Relaxed structures: Fr3KBr4

In Fr3KBr4, a fraction x of the Br atoms was replaced by Cl. Every composition used one cell of 8 atoms with 4 of these sites, and the atoms and the lattice relaxed.

Fr3KBr4 (Cmmm), relaxed in MS0 (VASP):
{"group": "Cmmm", "cell": {"a": 10.309, "b": 14.532, "c": 5.13}, "sites": [["Br", "4h", 0.2305, 0.5, 0.5], ["Br", "4i", 0, 0.2618, 0], ["Fr", "2a", 0, 0, 0], ["Fr", "4f", 0.25, 0.25, 0.5], ["K", "2b", 0, 0.5, 0]]}

Fr3KBr4 (Cmmm), relaxed in LAK (VASP):
{"group": "Cmmm", "cell": {"a": 10.265, "b": 14.462, "c": 5.103}, "sites": [["Br", "4h", 0.2278, 0.5, 0.5], ["Br", "4i", 0, 0.2631, 0], ["Fr", "2a", 0, 0, 0], ["Fr", "4f", 0.25, 0.25, 0.5], ["K", "2b", 0, 0.5, 0]]}

Fr3KBr3Cl (Amm2), relaxed in PBEsol (VASP):
{"group": "Amm2", "cell": {"a": 5.023, "b": 14.11, "c": 10.089}, "sites": [["Br", "2b", 0.5, 0, 0.7319], ["Br", "4d", 0, 0.2382, 0.5009], ["Cl", "2b", 0.5, 0, 0.2653], ["Fr", "2a", 0, 0, 0.0055], ["Fr", "4e", 0.5, 0.2453, 0.2509], ["K", "2a", 0, 0, 0.4936]]}

Fr3KBr3Cl (Amm2), relaxed in r2SCAN (VASP):
{"group": "Amm2", "cell": {"a": 5.092, "b": 14.318, "c": 10.241}, "sites": [["Br", "2b", 0.5, 0, 0.7306], ["Br", "4d", 0, 0.2363, 0.4999], ["Cl", "2b", 0.5, 0, 0.2686], ["Fr", "2a", 0, 0, 0.0067], ["Fr", "4e", 0.5, 0.2451, 0.25], ["K", "2a", 0, 0, 0.4943]]}

Fr3KBr2Cl2 (Cmmm), relaxed in PBEsol (VASP):
{"group": "Cmmm", "cell": {"a": 9.889, "b": 14.178, "c": 4.917}, "sites": [["Br", "4h", 0.2285, 0.5, 0.5], ["Cl", "4i", 0, 0.2589, 0], ["Fr", "2a", 0, 0, 0], ["Fr", "4f", 0.25, 0.25, 0.5], ["K", "2b", 0, 0.5, 0]]}

Fr3KBr2Cl2 (Cmmm), relaxed in r2SCAN (VASP):
{"group": "Cmmm", "cell": {"a": 10.061, "b": 14.365, "c": 4.977}, "sites": [["Br", "4h", 0.2261, 0.5, 0.5], ["Cl", "4i", 0, 0.2598, 0], ["Fr", "2a", 0, 0, 0], ["Fr", "4f", 0.25, 0.25, 0.5], ["K", "2b", 0, 0.5, 0]]}

Fr3KBr2Cl2 (Cmmm), relaxed in MS0 (VASP):
{"group": "Cmmm", "cell": {"a": 10.053, "b": 14.372, "c": 4.98}, "sites": [["Br", "4h", 0.2275, 0.5, 0.5], ["Cl", "4i", 0, 0.2591, 0], ["Fr", "2a", 0, 0, 0], ["Fr", "4f", 0.25, 0.25, 0.5], ["K", "2b", 0, 0.5, 0]]}

Fr3KBr2Cl2 (Cmmm), relaxed in LAK (VASP):
{"group": "Cmmm", "cell": {"a": 10.014, "b": 14.297, "c": 4.945}, "sites": [["Br", "4h", 0.2247, 0.5, 0.5], ["Cl", "4i", 0, 0.2605, 0], ["Fr", "2a", 0, 0, 0], ["Fr", "4f", 0.25, 0.25, 0.5], ["K", "2b", 0, 0.5, 0]]}

Fr3KBrCl3 (Amm2), relaxed in PBEsol (VASP):
{"group": "Amm2", "cell": {"a": 4.877, "b": 13.935, "c": 9.809}, "sites": [["Br", "2b", 0.5, 0, 0.2713], ["Cl", "2b", 0.5, 0, 0.7307], ["Cl", "4d", 0, 0.2397, 0.4993], ["Fr", "2a", 0, 0, 0.9939], ["Fr", "4e", 0.5, 0.2456, 0.7491], ["K", "2a", 0, 0, 0.5072]]}

Fr3KBrCl3 (Amm2), relaxed in r2SCAN (VASP):
{"group": "Amm2", "cell": {"a": 4.934, "b": 14.124, "c": 9.965}, "sites": [["Br", "2b", 0.5, 0, 0.2728], ["Cl", "2b", 0.5, 0, 0.7271], ["Cl", "4d", 0, 0.2383, 0.5003], ["Fr", "2a", 0, 0, 0.9927], ["Fr", "4e", 0.5, 0.2456, 0.7499], ["K", "2a", 0, 0, 0.5069]]}

Fr3KCl4 (Cmmm), relaxed in PBEsol (VASP):
{"group": "Cmmm", "cell": {"a": 9.73, "b": 13.714, "c": 4.843}, "sites": [["Cl", "4h", 0.2311, 0.5, 0.5], ["Cl", "4i", 0, 0.2615, 0], ["Fr", "2a", 0, 0, 0], ["Fr", "4f", 0.25, 0.25, 0.5], ["K", "2b", 0, 0.5, 0]]}

Fr3KCl4 (Cmmm), relaxed in r2SCAN (VASP):
{"group": "Cmmm", "cell": {"a": 9.877, "b": 13.9, "c": 4.899}, "sites": [["Cl", "4h", 0.2288, 0.5, 0.5], ["Cl", "4i", 0, 0.2634, 0], ["Fr", "2a", 0, 0, 0], ["Fr", "4f", 0.25, 0.25, 0.5], ["K", "2b", 0, 0.5, 0]]}

Fr3KCl4 (Cmmm), relaxed in MS0 (VASP):
{"group": "Cmmm", "cell": {"a": 9.866, "b": 13.899, "c": 4.904}, "sites": [["Cl", "4h", 0.2299, 0.5, 0.5], ["Cl", "4i", 0, 0.2626, 0], ["Fr", "2a", 0, 0, 0], ["Fr", "4f", 0.25, 0.25, 0.5], ["K", "2b", 0, 0.5, 0]]}

Fr3KCl4 (Cmmm), relaxed in LAK (VASP):
{"group": "Cmmm", "cell": {"a": 9.822, "b": 13.82, "c": 4.871}, "sites": [["Cl", "4h", 0.2271, 0.5, 0.5], ["Cl", "4i", 0, 0.2644, 0], ["Fr", "2a", 0, 0, 0], ["Fr", "4f", 0.25, 0.25, 0.5], ["K", "2b", 0, 0.5, 0]]}
